Relaxed surfaces of WN16In14 (Pmn21)

Miller indices refer to the conventional cell with roughly a = 7.1 Å, b = 24.2 Å, c = 5.7 Å. A slab's termination, or an adsorbate's site, needn't be the most stable one. Unless it was free, the lattice is the bulk crystal's, which may come from another functional.

A (010) slab (28 In, 32 N and 2 W atoms), relaxed in r2SCAN with the first 32 atoms held:
62
Lattice="5.6996 0 0 0 7.1148 0 0 0 36.9206" pbc="T T F"
In 0.001 1.774 13.166
N 2.162 1.807 13.179
In 0.001 5.341 13.166
N 2.162 5.308 13.179
In 2.845 0 14.165
N 5.014 0 14.209
In 2.844 3.557 14.211
N 5.015 3.557 14.163
N 2.168 0 16.227
In 5.697 0 16.245
In 5.697 3.557 16.231
N 2.164 3.557 16.256
In 2.847 1.773 17.262
N 5.016 1.784 17.259
In 2.847 5.342 17.262
N 5.016 5.331 17.259
N 2.166 1.777 19.313
In 5.697 1.78 19.31
N 2.166 5.337 19.313
In 5.697 5.335 19.31
In 2.847 0 20.335
N 5.017 0 20.331
In 2.847 3.557 20.333
N 5.016 3.557 20.333
N 2.166 0 22.384
In 5.697 0 22.384
N 2.167 3.557 22.386
In 5.697 3.557 22.382
In 2.847 1.777 23.407
N 5.016 1.78 23.404
In 2.847 5.338 23.407
N 5.016 5.335 23.404
N 1.949 2.046 7.459
N 4.546 3.557 7.535
N 1.949 5.069 7.459
In 5.648 1.825 7.674
In 5.648 5.29 7.674
W 2.702 3.557 8.087
N 5.045 0 8.508
N 2.461 3.557 10.005
W 5.6 0 10.339
N 1.732 0 10.562
In 2.774 1.806 11.091
In 2.774 5.309 11.091
N 4.928 1.519 11.159
N 4.928 5.595 11.159
N 2.156 1.778 25.46
In 5.681 1.779 25.473
N 2.156 5.336 25.46
In 5.681 5.336 25.473
In 2.864 0 26.436
In 2.864 3.557 26.434
N 5.022 0 26.488
N 5.022 3.557 26.488
N 2.143 0 28.533
N 2.143 3.557 28.532
In 5.685 0 28.617
In 5.685 3.557 28.617
In 3.017 1.779 29.29
In 3.017 5.336 29.29
N 5.042 1.779 29.548
N 5.042 5.336 29.548

A (120) slab (56 In, 64 N and 4 W atoms), relaxed in r2SCAN:
124
Lattice="5.6996 0 0 0 28.07 0 0 0 25.1506" pbc="T T F"
N 5.011 7.868 7.338
N 5.042 25.678 7.426
N 4.986 1.205 7.515
N 5.021 11.424 7.478
N 5.028 14.993 7.466
N 5.032 18.552 7.466
N 5.036 22.113 7.451
In 2.937 1.207 7.742
In 2.995 11.43 7.726
In 3.005 14.99 7.739
In 3.008 18.549 7.731
In 3.011 22.104 7.722
In 3.015 25.659 7.704
N 5.049 4.224 7.785
In 3.007 7.858 7.783
In 5.605 6.12 8.373
In 5.657 9.618 8.376
In 5.67 13.206 8.387
In 5.675 16.77 8.391
In 5.678 20.333 8.385
In 5.682 23.893 8.371
N 2.145 27.436 8.445
In 5.683 27.419 8.408
W 5.634 2.726 8.52
N 2.113 9.67 8.48
N 2.128 13.216 8.496
N 2.132 16.775 8.49
N 2.135 20.332 8.483
N 2.139 23.889 8.468
N 1.816 2.66 8.673
N 2.009 6.269 8.786
N 4.888 2.647 10.245
N 4.528 6.532 10.303
W 2.72 6.312 10.52
N 4.985 9.684 10.524
N 5.003 13.237 10.518
N 5.008 16.783 10.525
N 5.011 20.337 10.515
N 5.012 23.889 10.499
N 5.007 27.422 10.505
In 2.809 2.987 10.555
In 2.833 9.666 10.597
In 2.846 13.217 10.593
In 2.85 16.78 10.59
In 2.852 20.339 10.586
In 2.853 23.903 10.576
In 2.848 27.482 10.581
N 2.046 7.829 11.374
In 5.69 1.141 11.518
N 2.277 4.775 11.522
In 5.66 11.451 11.513
In 5.673 15.003 11.528
In 5.676 18.561 11.522
In 5.678 22.117 11.512
N 2.151 25.686 11.542
In 5.678 25.66 11.514
N 2.149 1.18 11.579
In 5.596 7.895 11.555
N 2.135 11.438 11.584
N 2.146 15.002 11.569
N 2.149 18.562 11.566
N 2.15 22.124 11.553
In 2.811 1.172 13.638
N 4.985 1.186 13.567
In 2.747 4.728 13.595
N 5.127 7.848 13.628
N 4.999 11.443 13.572
In 2.84 11.482 13.633
In 2.829 15.034 13.636
N 5.001 15.007 13.609
In 2.828 18.577 13.638
N 5 18.57 13.598
In 2.827 22.133 13.628
N 4.999 22.131 13.585
In 2.823 25.69 13.622
N 4.996 25.692 13.582
N 4.896 4.795 13.776
N 2.135 2.94 14.627
In 5.683 2.958 14.553
W 5.569 6.312 14.63
In 5.658 9.636 14.596
In 5.698 13.211 14.57
N 2.158 13.271 14.645
In 0.003 16.791 14.575
In 0.002 20.355 14.564
N 2.161 20.356 14.635
In 0 23.914 14.56
N 2.159 23.911 14.626
N 2.153 27.457 14.633
In 5.696 27.477 14.558
N 2.162 16.804 14.652
N 1.679 6.092 14.848
N 2.038 9.977 14.905
N 4.859 6.355 16.365
N 4.666 9.964 16.477
W 2.784 9.898 16.631
N 4.963 2.953 16.671
In 2.834 13.275 16.743
N 4.994 13.258 16.706
N 4.989 16.805 16.683
N 4.985 20.362 16.668
N 4.981 23.919 16.66
N 4.977 27.478 16.655
In 2.808 3.006 16.775
In 2.755 6.504 16.777
In 2.833 16.801 16.78
In 2.829 20.36 16.766
In 2.825 23.923 16.759
In 2.821 27.488 16.764
In 0.145 1.194 17.425
In 0.157 4.766 17.368
N 2.199 8.4 17.366
In 0.088 11.417 17.408
In 0.165 15.035 17.446
In 0.162 18.589 17.429
In 0.158 22.145 17.42
In 0.155 25.704 17.412
N 2.137 11.419 17.636
N 2.172 1.2 17.673
N 2.192 15.016 17.724
N 2.186 18.581 17.699
N 2.182 22.141 17.685
N 2.178 25.701 17.685
N 2.161 4.755 17.813

A (110) slab (56 In, 64 N and 4 W atoms), relaxed in r2SCAN with the first 45 atoms held:
124
Lattice="5.6996 0 0 0 25.2203 0 0 0 28.2057" pbc="T T F"
N 4.618 4.258 11.613
W 2.785 4.023 11.682
In 2.847 16.603 11.691
N 5.017 16.607 11.69
N 2.332 2.266 12.199
N 2.166 14.637 12.269
In 5.697 14.637 12.269
In 2.847 20.052 12.525
N 5.016 20.057 12.534
In 2.851 7.258 12.58
N 5.012 7.279 12.608
N 2.09 5.251 12.897
N 2.166 18.085 13.108
In 5.697 18.088 13.11
In 5.653 5.294 13.177
In 2.847 10.701 13.426
N 5.014 10.725 13.419
In 2.844 23.482 13.376
N 5.015 23.528 13.363
In 5.697 21.544 13.946
N 2.165 8.717 14.01
In 5.694 8.763 13.996
N 2.164 21.52 13.953
In 2.803 1.731 14.196
In 2.847 14.157 14.263
N 5.016 14.16 14.265
N 4.94 1.774 14.476
N 2.166 12.188 14.838
In 5.697 12.194 14.848
In 0.001 24.987 14.793
N 2.162 24.966 14.765
In 2.847 17.608 15.103
N 5.016 17.609 15.103
N 5.182 4.759 15.174
W 5.635 3.002 15.69
N 2.167 15.639 15.683
In 5.697 15.643 15.681
N 1.768 2.767 15.76
In 2.847 21.058 15.949
N 5.016 21.058 15.938
In 2.851 8.265 16.002
N 5.012 8.267 15.967
N 2.166 19.089 16.523
In 5.697 19.091 16.52
In 5.653 6.29 16.563
N 5.025 12.134 7.409
N 4.997 25.015 7.467
In 2.99 11.999 7.672
In 2.941 24.816 7.661
N 2.205 22.871 7.894
N 2.165 10.129 8.011
In 0.123 10.377 8.18
In 0.17 23.171 8.159
N 5.031 15.596 8.268
N 5.094 2.696 8.532
In 3.003 15.519 8.514
W 5.656 1.044 8.823
N 2.148 13.614 8.832
In 5.685 13.658 8.759
N 1.83 0.869 8.913
N 5.062 6.324 9.04
N 5.034 19.046 9.102
In 2.999 19.003 9.334
In 3.039 6.225 9.404
In 5.656 4.363 9.619
In 5.672 17.092 9.607
N 2.135 17.088 9.658
In 2.857 22.485 9.932
N 2.086 4.417 9.989
In 2.857 9.685 9.982
N 5.016 9.678 10.037
N 5.014 22.447 9.957
N 4.925 0.498 10.467
N 2.15 20.535 10.523
In 5.691 20.476 10.498
In 5.696 7.684 10.55
N 2.152 7.762 10.582
In 2.83 0.757 10.816
N 5.028 13.157 10.836
In 2.862 13.131 10.882
N 2.169 11.172 11.437
In 5.698 11.197 11.433
In 0.021 23.97 11.391
N 2.18 23.967 11.388
In 2.845 11.716 16.825
N 5.018 11.722 16.848
In 2.842 24.535 16.778
N 5.015 24.514 16.793
N 2.05 6.518 16.915
In 0.008 22.567 17.331
N 4.924 2.644 17.37
In 0.002 9.75 17.381
N 2.172 9.769 17.44
N 2.178 22.555 17.369
In 2.796 2.773 17.667
In 2.838 15.197 17.714
N 4.996 15.162 17.68
N 2.15 0.796 18.242
In 5.692 0.836 18.235
N 2.161 13.216 18.248
In 0.003 13.224 18.284
N 4.665 6.139 18.457
W 2.785 6.011 18.568
In 2.821 18.588 18.602
N 4.983 18.602 18.55
N 2.229 4.355 18.874
In 0.148 16.692 18.872
N 2.182 16.63 19.106
In 2.832 22.028 19.442
N 4.993 22.069 19.38
In 2.833 9.248 19.482
N 5.002 9.285 19.474
In 0.08 7.334 19.717
In 0.152 20.171 19.699
N 2.13 7.236 19.921
N 2.181 20.088 19.935
In 2.968 0.062 20.065
In 2.981 12.495 20.085
N 5.006 0.341 20.189
N 5.017 12.779 20.264
In 0.144 23.693 20.517
In 0.143 10.907 20.606
N 2.17 23.523 20.828
N 2.179 10.732 20.865

A (130) slab (56 In, 64 N and 4 W atoms), relaxed in r2SCAN:
124
Lattice="5.6996 0 0 0 32.265 0 0 0 25.5068" pbc="T T F"
N 4.985 13.516 7.287
N 5.017 29.916 7.346
In 2.985 30.041 7.636
In 2.972 13.714 7.702
N 5.025 26.393 8.02
N 2.12 15.592 8.069
N 2.158 31.885 8.113
In 0.117 31.606 8.248
In 0.106 15.175 8.28
In 2.997 26.451 8.281
N 5.047 9.982 8.421
In 5.581 11.958 8.64
In 5.679 28.306 8.596
N 5.02 22.87 8.732
N 2.143 28.349 8.677
N 4.981 6.953 8.765
In 2.931 6.99 8.998
N 1.993 12.253 9.001
In 2.992 22.912 8.98
In 5.674 24.804 9.248
N 2.133 24.823 9.34
N 5.027 3.386 9.419
W 5.633 8.651 9.432
N 5.011 19.346 9.419
N 1.813 8.613 9.598
In 2.992 3.424 9.698
In 2.981 19.384 9.699
N 2.139 5.327 10.046
In 5.677 5.303 10
In 5.666 21.278 9.951
In 2.819 15.909 10.077
N 4.973 15.89 10.141
N 2.126 21.301 10.055
In 2.842 32.22 10.11
N 5.002 32.208 10.137
N 4.526 12.772 10.446
W 2.708 12.592 10.696
In 5.671 17.824 10.721
In 2.848 28.743 10.749
N 5.014 28.722 10.693
N 2.145 1.859 10.826
In 5.69 1.886 10.752
N 2.13 17.805 10.828
N 4.891 8.916 11.139
N 2.04 14.234 11.269
N 5.011 25.212 11.34
In 2.808 9.31 11.379
In 2.851 25.222 11.406
In 5.59 14.296 11.508
N 2.158 30.65 11.462
In 5.687 30.619 11.458
N 2.271 11.253 11.966
In 5.675 27.145 12.009
N 2.15 27.155 12.029
N 5.005 5.714 12.068
In 2.838 5.779 12.15
In 2.842 21.709 12.126
N 5.008 21.681 12.062
In 5.684 23.645 12.633
In 0.002 7.688 12.664
N 2.158 7.734 12.732
N 2.153 23.664 12.696
N 5.002 2.223 12.811
In 2.852 18.199 12.843
N 5.008 18.153 12.775
In 2.834 2.242 12.873
N 2.159 4.206 13.445
In 5.692 4.178 13.381
In 5.688 20.108 13.357
N 2.155 20.173 13.439
N 5.12 14.634 13.541
In 2.825 31.007 13.498
N 5 30.997 13.478
In 2.74 11.591 13.999
In 2.837 27.533 14.049
N 5.007 27.502 14.045
In 0.002 0.665 14.101
In 5.658 16.577 14.128
N 2.161 0.675 14.166
N 4.89 11.653 14.238
N 2.041 16.971 14.368
N 4.98 8.082 14.678
N 4.995 24.028 14.681
In 2.821 8.063 14.786
W 5.558 13.295 14.811
In 2.84 24.001 14.755
N 2.164 29.43 14.814
In 5.697 29.409 14.757
N 1.676 13.115 15.061
N 2.123 9.997 15.366
In 5.668 9.978 15.429
N 2.152 25.944 15.37
In 5.692 25.931 15.397
N 4.975 4.586 15.452
In 2.827 20.584 15.507
N 4.989 20.56 15.461
In 2.816 4.609 15.555
In 0.132 6.503 15.807
In 0.142 22.463 15.808
N 4.663 17.274 15.909
N 2.161 6.541 16.088
W 2.783 17.236 16.075
N 2.177 22.501 16.088
N 4.983 1.064 16.167
In 2.824 1.083 16.259
In 0.142 2.975 16.527
N 4.843 13.634 16.505
In 0.081 18.897 16.508
N 2.132 18.934 16.741
N 2.17 3.017 16.775
N 4.992 29.803 16.83
In 2.731 13.929 16.867
In 2.829 29.846 16.911
N 2.198 15.905 17.086
In 2.956 10.712 17.226
In 0.147 31.701 17.226
In 2.967 26.546 17.259
N 4.97 10.295 17.438
N 5.007 26.267 17.394
N 2.175 31.759 17.487
In 0.123 12.173 17.805
In 0.135 28.111 17.871
N 2.135 12.371 18.22
N 2.167 28.236 18.161
